Relaxed structures: Im-3m Ta(110) on Fd-3m Si(110)

8 cells of Ta(110) on 3 of Si(110), with [001] along [1-1-2]; the film is strained by +1.0% and +1.0% in the plane and −1.0% along its normal. The learned potential PET-MAD placed the film on the substrate, for up to three pairs of terminations. DFT then relaxed up to 6 Å on each side of the interface, with the rest of the substrate held and the rest of the film rigid, and the same atoms of each slab alone.

The strained slab of Im-3m Ta(110) alone (Ta40), relaxed in r2SCAN+rVV10:
40
Lattice="3.8403 5.431 0 -7.6806 5.431 0 0 0 22.4" pbc="T T F"
Ta -1.91 3.382 6.7
Ta 0.97 3.383 6.701
Ta -5.75 6.098 6.7
Ta -2.87 6.098 6.701
Ta 0.01 6.098 6.701
Ta 2.89 6.098 6.701
Ta -3.83 8.813 6.701
Ta -0.95 8.814 6.701
Ta 0.011 2.024 8.905
Ta -3.83 4.74 8.905
Ta -0.95 4.74 8.905
Ta 1.931 4.74 8.905
Ta -4.79 7.455 8.905
Ta -1.91 7.455 8.905
Ta 0.971 7.455 8.905
Ta -2.87 10.171 8.905
Ta -1.91 3.382 11.201
Ta 0.971 3.382 11.201
Ta -5.75 6.098 11.201
Ta -2.87 6.098 11.201
Ta 0.01 6.098 11.201
Ta 2.891 6.098 11.201
Ta -3.83 8.813 11.201
Ta -0.95 8.813 11.201
Ta 0.011 2.023 13.546
Ta -3.829 4.739 13.546
Ta -0.949 4.739 13.546
Ta 1.931 4.739 13.546
Ta -4.789 7.454 13.546
Ta -1.909 7.454 13.546
Ta 0.971 7.454 13.546
Ta -2.869 10.17 13.546
Ta -1.909 3.379 15.725
Ta 0.971 3.379 15.725
Ta -5.749 6.095 15.725
Ta -2.869 6.095 15.725
Ta 0.011 6.095 15.725
Ta 2.892 6.095 15.725
Ta -3.829 8.81 15.725
Ta -0.949 8.81 15.725
